Relaxed structures from a DFT study of an O vacancy near the interface of amorphous Al2O3 on β-Ga2O3(-201)

They can include metastable forms and reference structures, such as a clean host or a free molecule. Learned potentials proposed many of the starting structures, and made any amorphous part.

A reaction's end (Al48Ga60H2O161), relaxed in r2SCAN:
271
Lattice="10.5862 0 0 0.3246 10.5813 0 0 0 25.3893" pbc="T T T"
Al 0.467 9.938 0.033
Ga 5.967 8.687 0.123
Ga 3.679 6.661 0.216
Ga 7.833 0.148 0.425
Ga 9.879 2.262 0.353
Ga 1.693 4.239 0.445
O 3.381 4.857 0.823
O 5.449 6.943 0.783
O 7.604 9.08 1.037
O 0.988 2.675 1.088
O 0.403 5.52 1.075
O 4.763 9.954 1.104
O 9.595 0.473 1.184
O 3.884 1.914 1.236
O 6.209 4.017 1.153
O 8.389 6.137 1.168
O 6.647 1.433 1.263
O 2.61 7.692 1.286
O 10.49 8.493 1.315
O 1.851 10.429 1.317
O 8.822 3.387 1.424
Ga 6.458 5.884 2.019
Ga 4.342 3.76 2.088
Ga 2.078 1.6 2.233
Ga 1.042 7.184 2.249
Ga 8.691 8.024 2.187
Ga 3.216 9.274 2.168
Ga 5.071 0.789 2.417
Ga 7.272 2.896 2.479
Ga 9.383 4.945 2.486
Ga 10.843 10.109 2.635
O 4.942 5.307 3.127
O 2.767 3.207 3.166
O 7.122 7.358 3.156
O 3.318 0.383 3.298
O 5.506 2.523 3.335
O 9.896 6.712 3.264
O 7.665 4.635 3.362
O 2.077 6.025 3.43
O 4.29 8.183 3.418
O 1.491 8.829 3.411
O 0.631 1.075 3.491
O 9.258 9.443 3.458
O 6.455 10.251 3.511
O 8.326 1.761 3.6
O 10.526 3.926 3.577
Ga 3.788 6.491 3.961
Ga 5.989 8.53 4.019
Ga 1.665 4.353 4.076
Ga 7.794 0.097 4.159
Ga 10.009 2.261 4.152
Ga 9.756 6.875 5.137
Ga 3.194 0.515 5.156
Ga 5.38 2.641 5.196
Ga 7.561 4.76 5.212
Ga 1.382 8.947 5.253
O 4.897 0.951 5.717
O 9.267 5.198 5.731
O 0.853 7.269 5.742
O 3.07 9.425 5.75
O 7.077 3.072 5.755
O 4.226 3.836 5.942
O 1.499 4.481 5.94
O 6.409 5.953 5.947
O 3.671 6.597 5.867
O 5.863 8.698 5.901
O 7.685 0.251 6
O 2.065 1.71 5.968
O 9.87 2.383 6
O 8.606 8.045 5.951
O 10.79 10.16 5.98
Ga 4.102 8.34 6.941
Ga 0.501 1.129 6.986
Ga 8.105 2.019 7.021
Ga 2.684 3.245 6.98
Ga 10.29 4.134 6.991
Ga 4.857 5.37 6.95
Ga 1.904 6.222 6.959
Ga 7.054 7.476 6.964
Ga 9.231 9.58 6.989
Ga 6.255 10.474 6.974
O 9.313 0.767 8.009
O 6.548 1.433 8.012
O 0.92 2.891 7.995
O 8.734 3.561 8.022
O 3.114 5.015 7.992
O 0.352 5.648 8.006
O 5.28 7.11 7.979
O 2.528 7.771 7.953
O 7.457 9.215 7.99
O 4.716 9.881 7.976
O 1.539 0.054 8.206
O 3.732 2.185 8.21
O 5.897 4.308 8.22
O 8.081 6.406 8.224
O 10.269 8.508 8.212
Ga 3.237 0.498 8.746
Ga 5.412 2.634 8.807
Ga 7.579 4.743 8.826
Ga 9.778 6.835 8.79
Ga 1.379 8.952 8.762
Ga 5.177 7.224 9.848
Ga 9.184 0.902 9.869
Ga 0.781 3.033 9.854
Ga 2.994 5.138 9.864
Ga 7.343 9.35 9.85
O 0.301 1.343 10.402
O 2.487 3.456 10.399
O 6.864 7.67 10.429
O 9.038 9.788 10.405
O 4.682 5.564 10.458
O 3.11 0.625 10.602
O 8.031 2.106 10.642
O 10.206 4.218 10.637
O 1.824 6.325 10.649
O 4.005 8.422 10.598
O 1.246 9.079 10.619
O 6.189 10.566 10.601
O 5.304 2.764 10.672
O 7.467 4.87 10.697
O 9.664 6.969 10.655
Ga 1.342 0.268 11.617
Ga 3.529 2.399 11.644
Ga 2.448 7.862 11.639
Ga 4.633 9.976 11.59
Ga 6.484 1.519 11.671
Ga 8.659 3.633 11.696
Ga 0.259 5.747 11.672
Ga 7.891 6.602 11.705
Ga 10.082 8.724 11.653
Ga 5.712 4.496 11.766
O 1.99 1.792 12.627
O 2.865 9.592 12.634
O 10.7 10.271 12.634
O 4.704 1.141 12.678
O 4.114 3.938 12.67
O 6.325 6.059 12.722
O 8.538 8.136 12.669
O 7.549 0.401 12.799
O 9.728 2.556 12.845
O 6.948 3.262 12.817
O 9.122 5.384 12.771
O 0.675 7.534 12.77
O 5.673 8.906 12.813
O 1.297 4.675 12.852
O 3.446 6.842 12.936
Ga 9.221 0.888 13.383
Ga 0.836 2.989 13.381
Ga 5.143 7.27 13.434
Ga 7.365 9.325 13.366
Ga 2.965 5.145 13.457
Al 2.763 9.711 14.398
Al 4.619 1.163 14.474
Al 9.165 5.446 14.584
Al 0.531 7.663 14.58
Al 6.929 3.251 14.699
O 6.284 1.572 14.877
O 4.42 10.1 14.911
O 1.288 0.246 15.09
O 8.623 3.837 15.126
O 0.187 6 15.103
O 2.133 8.234 15.146
O 9.011 0.991 15.218
O 0.803 2.938 15.211
O 5.653 4.46 15.193
O 7.277 9.383 15.229
O 2.902 5.074 15.267
O 7.996 6.613 15.28
O 5.32 7.335 15.29
O 3.539 2.291 15.352
O 9.947 8.768 15.423
Al 6.39 5.997 15.838
Al 7.193 0.485 16.021
Al 1.878 1.68 15.995
Al 4.044 3.888 16.116
Al 5.514 8.988 16.155
Al 10.455 10.4 16.2
Al 9.831 2.847 16.28
Al 8.427 8.136 16.327
Al 1.397 5.214 16.452
H 7.057 2.741 16.561
Al 2.312 8.33 16.949
O 5.612 0.073 16.996
O 0.247 1.381 17.069
O 10.571 4.29 17.193
O 6.766 8.114 17.336
O 3.937 9.012 17.252
O 8.677 10.453 17.278
O 2.631 4.194 17.423
O 6.845 5.345 17.391
O 1.5 6.815 17.357
O 1.017 9.478 17.446
O 2.657 1.007 17.533
H 8.847 2.521 17.554
O 5.028 3.581 17.706
O 9.289 7.197 17.68
Al 4.112 0.105 17.908
Al 6.895 3.512 17.995
Al 1.129 0.427 18.279
Al 8.142 6.008 18.361
Al 3.75 4.161 18.744
Al 0.31 7.418 18.699
Al 7.807 0.563 18.875
Al 10.144 4.106 18.888
O 6.663 1.962 19.041
O 8.393 4.346 18.967
Al 6.617 8.317 19.109
O 4.41 0.464 19.643
O 10.671 5.758 19.56
O 2.086 7.927 19.635
O 4.14 5.596 19.678
O 7.459 6.864 19.736
O 4.909 8.381 19.706
O 7.529 9.668 19.732
O 0.422 2.899 19.861
O 10.283 8.599 19.919
O 1.164 0.189 19.952
O 9.135 0.694 19.954
O 3.462 2.956 20.003
Al 3.596 7.216 20.129
Al 5.239 2.101 20.22
Al 1.91 3.087 20.812
Al 4.424 9.753 20.802
Al 10.53 1.289 20.916
O 5.812 3.737 20.937
Al 1.222 9.116 20.851
Al 9.056 9.609 20.891
Al 5.022 5.317 21.332
Al 0.313 5.827 21.301
Al 7.981 6.506 21.397
O 1.652 4.67 21.675
O 9.23 5.245 21.846
O 4.092 6.887 21.808
O 2.921 9.449 21.764
O 5.432 1.486 21.926
O 8.647 8.037 21.936
O 10.615 10.239 21.937
O 1.561 1.838 21.952
O 0.898 7.33 22.002
O 6.404 6.242 22.08
O 5.55 9.332 22.087
O 9.498 2.216 22.256
O 8.152 10.549 22.341
Al 6.165 0.085 22.746
Al 5.607 3.139 22.737
O 4.287 4.411 22.749
Al 5.486 7.654 22.829
Al 8.89 3.744 22.902
Al 9.269 0.65 23.228
Al 2.647 4.761 23.168
O 7.187 3.702 23.48
Al 3.103 9.415 23.557
Al 1.734 1.725 23.676
Al 0.98 7.373 23.735
Al 8.627 8.294 23.686
O 6.918 7.966 23.997
O 3.053 0.538 24.098
O 2.061 3.411 24.153
O 2.199 6.136 24.215
O 9.868 7.044 24.248
O 4.271 8.169 24.193
O 1.529 8.954 24.265
O 0.24 1.031 24.367
O 5.266 2.414 24.386
O 9.747 4.149 24.419
O 9.418 9.729 24.415
O 6.195 10.504 24.501
O 8.258 1.676 24.687
Al 4.487 0.974 25.143
Al 6.811 2.88 25.135
Al 9.585 5.661 25.305

A reaction's end (Al48Ga60O161), relaxed in r2SCAN:
269
Lattice="10.5862 0 0 0.3246 10.5813 0 0 0 25.3893" pbc="T T T"
Al 0.47 9.93 0.031
Ga 5.975 8.677 0.125
Ga 3.684 6.654 0.219
Ga 9.884 2.253 0.348
Ga 7.836 0.139 0.423
Ga 1.696 4.232 0.443
O 3.384 4.852 0.827
O 5.453 6.937 0.789
O 7.61 9.072 1.039
O 0.99 2.669 1.089
O 0.404 5.512 1.077
O 4.769 9.948 1.106
O 9.599 0.465 1.181
O 3.887 1.907 1.24
O 6.21 4.013 1.162
O 8.393 6.13 1.166
O 6.656 1.428 1.267
O 2.616 7.687 1.288
O 10.494 8.487 1.314
O 1.855 10.424 1.317
O 8.819 3.382 1.414
Ga 6.462 5.879 2.025
Ga 4.346 3.756 2.09
Ga 2.083 1.597 2.232
Ga 1.046 7.181 2.249
Ga 8.697 8.019 2.188
Ga 3.22 9.27 2.169
Ga 5.074 0.787 2.421
Ga 7.276 2.892 2.484
Ga 9.387 4.941 2.483
Ga 10.848 10.107 2.632
O 4.945 5.304 3.134
O 2.77 3.204 3.168
O 7.127 7.355 3.16
O 3.322 0.381 3.3
O 5.509 2.521 3.337
O 9.899 6.711 3.263
O 7.67 4.634 3.361
O 2.079 6.025 3.431
O 4.294 8.182 3.42
O 1.495 8.828 3.411
O 0.635 1.072 3.491
O 9.264 9.441 3.459
O 6.461 10.25 3.513
O 8.332 1.76 3.601
O 10.528 3.924 3.574
Ga 3.79 6.491 3.961
Ga 5.993 8.529 4.019
Ga 1.666 4.352 4.075
Ga 7.8 0.096 4.16
Ga 10.015 2.259 4.153
Ga 9.755 6.885 5.135
Ga 3.194 0.524 5.157
Ga 5.378 2.65 5.196
Ga 7.56 4.771 5.21
Ga 1.382 8.957 5.252
O 4.896 0.96 5.719
O 9.266 5.209 5.729
O 0.851 7.28 5.743
O 7.076 3.083 5.752
O 3.069 9.435 5.753
O 4.224 3.845 5.941
O 1.496 4.489 5.938
O 6.409 5.965 5.946
O 3.668 6.607 5.868
O 8.607 8.059 5.95
O 5.864 8.71 5.902
O 7.688 0.261 5.999
O 2.063 1.72 5.966
O 9.872 2.392 6
O 10.793 10.17 5.982
Ga 4.854 5.384 6.947
Ga 4.101 8.353 6.942
Ga 0.504 1.138 6.989
Ga 8.107 2.03 7.016
Ga 2.681 3.255 6.978
Ga 10.29 4.146 6.987
Ga 1.901 6.235 6.958
Ga 7.053 7.491 6.963
Ga 9.233 9.592 6.99
Ga 6.256 10.485 6.974
O 9.317 0.78 8.007
O 6.548 1.446 8.008
O 0.919 2.904 7.995
O 8.733 3.575 8.016
O 3.108 5.027 7.988
O 0.351 5.662 8.007
O 5.278 7.127 7.978
O 2.528 7.782 7.958
O 7.459 9.232 7.992
O 4.718 9.893 7.982
O 1.543 0.067 8.216
O 3.726 2.194 8.209
O 5.894 4.322 8.212
O 8.085 6.425 8.216
O 10.271 8.526 8.218
Ga 3.241 0.509 8.761
Ga 5.407 2.648 8.794
Ga 7.577 4.763 8.808
Ga 9.778 6.851 8.792
Ga 1.383 8.964 8.773
Ga 5.166 7.26 9.845
Ga 9.19 0.919 9.864
Ga 0.783 3.053 9.853
Ga 2.978 5.161 9.858
Ga 7.342 9.372 9.853
O 0.302 1.366 10.407
O 2.486 3.478 10.402
O 4.669 5.593 10.437
O 6.857 7.692 10.422
O 9.033 9.816 10.415
O 5.858 0.001 10.608
O 3.116 0.646 10.62
O 8.03 2.123 10.629
O 10.208 4.247 10.626
O 3.998 8.45 10.61
O 1.246 9.103 10.631
O 5.293 2.78 10.656
O 7.465 4.898 10.675
O 1.819 6.352 10.654
O 9.661 7 10.657
Ga 1.343 0.289 11.626
Ga 6.479 1.536 11.649
Ga 4.634 9.994 11.618
Ga 3.528 2.418 11.654
Ga 8.66 3.662 11.66
Ga 5.695 4.535 11.716
Ga 0.252 5.776 11.676
Ga 7.883 6.639 11.705
Ga 2.446 7.884 11.656
Ga 10.076 8.749 11.665
O 1.983 1.816 12.635
O 10.694 10.3 12.637
O 4.723 1.176 12.705
O 6.928 3.3 12.747
O 4.119 3.964 12.663
O 6.318 6.078 12.705
O 8.521 8.18 12.667
O 2.862 9.62 12.66
O 7.517 0.455 12.841
O 9.708 2.587 12.834
O 1.29 4.693 12.846
O 9.114 5.426 12.763
O 0.675 7.552 12.778
O 5.673 8.923 12.829
O 3.45 6.859 12.943
Ga 9.21 0.914 13.376
Ga 0.819 3.012 13.377
Ga 7.358 9.36 13.409
Ga 2.96 5.161 13.451
Ga 5.149 7.282 13.458
Al 2.766 9.748 14.428
Al 4.644 1.211 14.506
Al 6.893 3.367 14.555
Al 9.141 5.512 14.582
Al 0.544 7.668 14.593
O 4.425 10.153 14.931
O 6.279 1.744 14.99
O 1.272 0.266 15.14
O 8.559 3.887 15.066
O 0.184 6 15.108
O 9.04 1.035 15.223
O 0.741 2.929 15.207
O 5.663 4.529 15.193
O 2.143 8.255 15.157
O 3.513 2.317 15.346
O 2.881 5.062 15.26
O 8.003 6.686 15.302
O 5.321 7.374 15.307
O 7.252 9.485 15.255
O 9.963 8.779 15.404
Al 6.42 6.065 15.903
Al 1.854 1.726 16.003
Al 7.234 0.63 16.114
Al 4.063 3.902 16.096
Al 9.682 2.793 16.198
Al 5.53 9.043 16.166
Al 10.465 10.385 16.194
Al 1.379 5.189 16.445
Al 8.443 8.258 16.407
O 5.606 0.113 17.041
Al 2.314 8.337 16.964
O 0.095 1.408 17.13
O 10.52 4.211 17.177
O 8.705 10.254 17.25
O 1.494 6.807 17.344
O 6.743 8.092 17.336
O 3.927 9.051 17.26
O 2.664 4.201 17.43
O 6.913 5.267 17.382
O 2.594 1.049 17.546
O 1.018 9.489 17.452
O 5.094 3.499 17.642
O 9.298 7.185 17.703
Al 4.073 0.142 17.918
Al 7.026 3.347 17.964
Al 1.065 0.454 18.294
Al 8.194 5.929 18.361
Al 3.834 4.115 18.716
Al 0.318 7.407 18.697
Al 7.8 0.505 18.847
Al 10.23 4.101 18.906
O 8.479 4.249 18.961
O 6.659 1.902 19.126
Al 6.626 8.258 19.113
O 10.717 5.739 19.56
O 2.108 7.901 19.628
O 4.381 0.441 19.661
O 4.191 5.558 19.662
O 7.48 6.796 19.725
O 4.924 8.338 19.711
O 7.548 9.612 19.724
O 9.154 0.668 19.907
O 0.476 2.863 19.85
O 10.303 8.574 19.928
O 1.176 0.167 19.958
O 3.504 2.936 19.994
Al 3.614 7.169 20.116
Al 5.244 2.067 20.262
Al 1.954 3.059 20.813
Al 1.241 9.095 20.849
Al 4.422 9.712 20.797
Al 10.539 1.266 20.913
Al 9.067 9.585 20.884
O 5.831 3.707 20.973
Al 5.042 5.287 21.337
Al 0.337 5.808 21.308
Al 7.994 6.482 21.396
O 1.675 4.647 21.671
O 9.25 5.226 21.841
O 4.096 6.852 21.802
O 2.923 9.422 21.77
O 8.653 8.017 21.934
O 10.614 10.226 21.931
O 5.417 1.462 21.964
O 1.582 1.819 21.955
O 0.912 7.311 22.006
O 6.416 6.228 22.083
O 5.551 9.306 22.086
O 9.505 2.199 22.243
O 8.154 10.534 22.328
Al 6.168 0.057 22.749
Al 5.618 3.122 22.76
O 4.299 4.396 22.765
Al 5.489 7.631 22.828
Al 8.899 3.726 22.901
Al 9.271 0.635 23.222
Al 2.659 4.748 23.172
O 7.201 3.693 23.496
Al 3.109 9.4 23.56
Al 1.745 1.711 23.68
Al 0.985 7.359 23.739
Al 8.632 8.278 23.683
O 6.922 7.952 23.998
O 3.061 0.521 24.105
O 2.07 3.397 24.156
O 2.2 6.12 24.22
O 9.872 7.029 24.247
O 4.273 8.148 24.192
O 1.532 8.941 24.267
O 0.246 1.018 24.363
O 5.278 2.406 24.407
O 9.762 4.133 24.416
O 9.421 9.716 24.41
O 6.205 10.488 24.505
O 8.266 1.662 24.682
Al 4.495 0.962 25.149
Al 6.825 2.872 25.15
Al 9.588 5.646 25.304
